Relaxed point defects in BeSe (P63mc)

Each is one defect in a periodic cell, named by the atoms that it adds and removes. Nearby atoms may have rearranged, and its site needn't be the most stable one. Unless it was free, the lattice is the bulk crystal's, which may come from another functional.

As in place of one Se atom (AsBe28Se27, charge +1, atomic moments summing to 1.3 μB), loosely relaxed in r2SCAN+rVV10:
56
Lattice="1.8145 -9.4285 0 -7.258 -6.2856 -5.9891 9.0725 -3.1428 -5.9891" pbc="T T T"
As 3.68 -16.789 -9.783
Se 1.821 -13.639 -9.754
Se 5.455 -13.62 -9.759
Se 0.018 -10.488 -9.762
Se 3.622 -10.464 -9.745
Be -0.002 -14.667 -8.975
Be 3.649 -14.595 -8.964
Be -1.823 -11.524 -8.982
Be 1.828 -11.523 -8.978
Be 5.437 -11.507 -8.977
Be -0.055 -8.426 -8.977
Be 3.644 -8.372 -8.896
Se -1.813 -11.52 -6.754
Se 1.824 -11.534 -6.751
Se 5.444 -11.532 -6.752
Se 9.047 -11.536 -6.775
Se -3.627 -8.372 -6.752
Se 0.016 -8.383 -6.758
Se 1.821 -5.251 -6.751
Se 5.447 -5.243 -6.753
Se -0.008 -14.665 -6.747
Se -3.649 -14.647 -6.726
Se 3.652 -8.397 -6.698
Se 7.258 -8.382 -6.749
Be -5.513 -13.586 -6.034
Be -1.819 -13.615 -5.984
Be 1.81 -13.629 -5.993
Be -3.622 -10.472 -6.006
Be 0.01 -10.491 -6
Be 3.637 -10.495 -5.977
Be 7.257 -10.478 -6.004
Be -5.445 -7.322 -5.993
Be -1.807 -7.33 -5.997
Be 1.832 -7.345 -5.979
Be 5.46 -7.333 -5.977
Be 9.073 -7.331 -6.005
Be 3.644 -4.199 -5.995
Be 7.265 -4.197 -6.01
Se 0.007 -10.475 -3.766
Se 7.267 -10.473 -3.767
Se -1.821 -7.334 -3.763
Se 1.812 -7.328 -3.752
Se -3.635 -4.185 -3.75
Se -0.008 -4.188 -3.761
Se 3.636 -4.19 -3.76
Se 3.636 -10.471 -3.745
Se 5.449 -7.33 -3.741
Be -1.803 -11.52 -2.996
Be 1.817 -11.519 -2.998
Be -0.012 -8.381 -3.014
Be 3.616 -8.373 -2.991
Be -1.817 -5.238 -2.993
Be 1.806 -5.226 -3.013
Be 3.623 -2.1 -2.993
Se 1.816 -5.212 -0.781
Se 0.005 -2.094 -0.764

As in place of one Se atom (AsBe54Se53, charge -1), relaxed in r2SCAN+rVV10:
108
Lattice="1.8145 -3.1428 11.9783 9.0725 -9.4285 0 10.8871 6.2856 -5.9891" pbc="T T T"
Se 12.696 -1.051 -3.751
Se 16.32 -1.058 -3.751
Se 14.521 2.088 -3.752
Se 18.131 -4.195 -3.748
Se 10.885 2.098 -3.748
Be 16.338 -5.24 -3
Be 10.883 -2.095 -2.993
Be 14.521 -2.09 -2.999
Be 18.198 -2.064 -3.011
Be 9.071 1.045 -2.998
Be 12.702 1.047 -3.002
Be 10.886 4.21 -3.01
Se 10.887 -8.383 -0.77
Se 9.073 -5.236 -0.766
Se 12.696 -5.238 -0.753
Se 16.331 -5.238 -0.756
Se 7.258 -2.094 -0.752
Se 10.887 -2.091 -0.756
Se 14.512 -2.092 -0.755
Se 5.443 1.052 -0.755
Se 9.077 1.054 -0.759
Se 12.704 1.053 -0.762
Se 10.888 4.192 -0.764
Se 18.139 -2.1 -0.747
Be 12.688 -7.339 0.01
Be 7.27 -4.197 0.009
Be 10.874 -4.194 0.01
Be 14.512 -4.191 -0.003
Be 18.146 -4.18 0.001
Be 16.342 -1.054 -0.002
Be 1.817 -1.032 0.013
Be 5.443 -1.045 -0.001
Be 9.073 -1.044 -0.001
Be 12.701 -1.043 0.001
Be 7.259 2.098 0.001
Be 10.892 2.104 0.003
Be 9.072 -7.333 0.067
As 9.072 -7.332 2.238
Se 12.713 -7.337 2.239
Se 7.259 -4.176 2.238
Se 10.888 -4.175 2.24
Se 14.513 -4.188 2.236
Se 18.143 -4.185 2.239
Se 1.826 -1.05 2.243
Se 5.442 -1.041 2.234
Se 9.072 -1.045 2.237
Se 12.704 -1.044 2.24
Se 16.332 -1.049 2.24
Se 7.262 2.101 2.239
Se 10.888 2.095 2.241
Be 10.833 -8.347 2.978
Be 5.459 -5.25 2.978
Be 9.073 -5.298 2.974
Be 12.687 -5.245 2.981
Be 16.33 -5.232 2.995
Be 19.955 -5.236 3.004
Be 3.621 -2.097 2.985
Be 7.25 -2.101 2.986
Be 10.89 -2.102 2.99
Be 14.518 -2.095 2.996
Be 9.072 1.048 2.995
Be 5.438 1.057 2.989
Be 12.707 1.051 2.994
Se 10.894 -8.386 5.241
Se 14.513 -8.379 5.232
Se 5.447 -5.24 5.227
Se 9.071 -5.229 5.238
Se 12.694 -5.236 5.229
Se 16.327 -5.235 5.233
Se 19.958 -5.242 5.22
Se 3.628 -2.097 5.23
Se 7.258 -2.097 5.231
Se 10.892 -2.093 5.234
Se 14.512 -2.095 5.235
Se 9.074 1.049 5.233
Se 12.705 1.055 5.229
Be 10.888 -10.465 5.994
Be 9.074 -7.332 5.972
Be 12.691 -7.336 5.989
Be 16.329 -7.332 5.986
Be 3.639 -4.191 5.988
Be 7.269 -4.196 5.99
Be 10.873 -4.195 5.99
Be 14.509 -4.195 5.988
Be 18.157 -4.2 5.998
Be 5.445 -1.047 5.985
Be 9.073 -1.047 5.985
Be 12.701 -1.037 5.992
Be 16.335 -1.049 5.99
Be 10.889 2.108 6.001
Se 10.886 -10.473 8.231
Se 9.07 -7.331 8.222
Se 12.701 -7.331 8.228
Se 16.33 -7.336 8.224
Se 3.634 -4.188 8.227
Se 7.254 -4.189 8.232
Se 10.881 -4.194 8.232
Se 9.067 -1.054 8.224
Se 5.444 -1.041 8.222
Be 7.264 -8.377 8.991
Be 10.882 -8.372 8.995
Be 14.514 -8.376 8.989
Be 5.444 -5.242 8.987
Be 9.066 -5.244 8.988
Be 3.632 -2.092 8.992
Be 7.253 -2.096 8.986
Se 7.259 -8.384 11.227
Se 5.441 -5.239 11.222

As in place of one Se atom (AsBe54Se53, atomic moments summing to 0.6 μB), loosely relaxed in r2SCAN+rVV10:
108
Lattice="1.8145 -3.1428 11.9783 9.0725 -9.4285 0 10.8871 6.2856 -5.9891" pbc="T T T"
Se 18.168 -4.127 -3.755
Se 12.685 -1.039 -3.753
Se 16.29 -1.03 -3.76
Se 10.885 2.119 -3.752
Se 14.504 2.11 -3.756
Be 16.338 -5.206 -2.996
Be 10.88 -2.095 -2.993
Be 14.495 -2.085 -2.993
Be 18.102 -1.998 -2.963
Be 9.075 1.06 -2.999
Be 12.695 1.058 -2.999
Be 10.897 4.225 -2.999
Se 10.905 -8.388 -0.792
Se 9.074 -5.248 -0.768
Se 12.703 -5.241 -0.759
Se 16.334 -5.232 -0.763
Se 7.262 -2.103 -0.755
Se 10.884 -2.104 -0.755
Se 14.511 -2.092 -0.756
Se 9.079 1.047 -0.763
Se 12.699 1.046 -0.762
Se 5.454 1.052 -0.761
Se 10.889 4.197 -0.761
Se 18.136 -2.083 -0.745
Be 9.084 -7.36 -0.007
Be 12.703 -7.341 -0.004
Be 7.266 -4.206 -0.008
Be 10.879 -4.209 -0.005
Be 14.516 -4.19 -0.002
Be 18.147 -4.185 -0.003
Be 12.697 -1.051 0
Be 1.818 -1.036 -0.004
Be 5.448 -1.047 -0.006
Be 9.074 -1.049 -0.001
Be 16.327 -1.044 0.008
Be 7.268 2.096 -0.003
Be 10.891 2.099 -0.004
As 9.109 -7.386 2.184
Se 12.745 -7.336 2.231
Se 7.243 -4.205 2.233
Se 10.863 -4.246 2.236
Se 14.517 -4.185 2.235
Se 18.147 -4.184 2.229
Se 9.071 -1.059 2.237
Se 12.692 -1.062 2.237
Se 1.823 -1.023 2.233
Se 5.449 -1.05 2.231
Se 16.328 -1.042 2.24
Se 7.274 2.098 2.233
Se 10.889 2.089 2.231
Be 10.91 -8.332 2.999
Be 12.709 -5.252 2.991
Be 5.418 -5.229 2.995
Be 16.334 -5.234 2.99
Be 19.956 -5.24 2.987
Be 3.625 -2.08 2.991
Be 7.253 -2.099 2.996
Be 10.875 -2.116 2.995
Be 14.516 -2.093 2.997
Be 5.465 1.048 2.99
Be 9.08 1.046 2.994
Be 12.703 1.047 2.991
Be 9.015 -5.235 3.056
Se 10.902 -8.379 5.241
Se 14.524 -8.381 5.228
Se 5.439 -5.236 5.232
Se 12.7 -5.242 5.229
Se 16.328 -5.237 5.227
Se 19.953 -5.243 5.207
Se 3.629 -2.092 5.228
Se 7.265 -2.097 5.231
Se 10.887 -2.105 5.227
Se 14.511 -2.096 5.233
Se 9.079 1.048 5.231
Se 12.705 1.048 5.226
Se 9.065 -5.241 5.256
Be 10.892 -10.468 5.991
Be 9.083 -7.35 5.994
Be 12.707 -7.339 5.994
Be 16.335 -7.332 5.986
Be 3.627 -4.189 5.984
Be 7.251 -4.191 5.999
Be 10.892 -4.198 5.995
Be 14.512 -4.193 5.987
Be 18.151 -4.195 5.981
Be 5.448 -1.047 5.982
Be 9.08 -1.047 5.987
Be 12.7 -1.044 5.987
Be 16.329 -1.045 5.985
Be 10.896 2.108 5.983
Se 10.888 -10.478 8.223
Se 9.071 -7.333 8.227
Se 12.703 -7.33 8.229
Se 16.33 -7.322 8.225
Se 3.631 -4.196 8.217
Se 7.257 -4.183 8.23
Se 10.882 -4.183 8.232
Se 5.449 -1.041 8.214
Se 9.079 -1.027 8.224
Be 7.255 -8.378 8.985
Be 10.887 -8.381 8.983
Be 14.516 -8.378 8.984
Be 5.443 -5.234 8.989
Be 9.07 -5.238 8.986
Be 3.638 -2.098 8.972
Be 7.259 -2.083 8.984
Se 7.255 -8.383 11.222
Se 5.444 -5.236 11.223
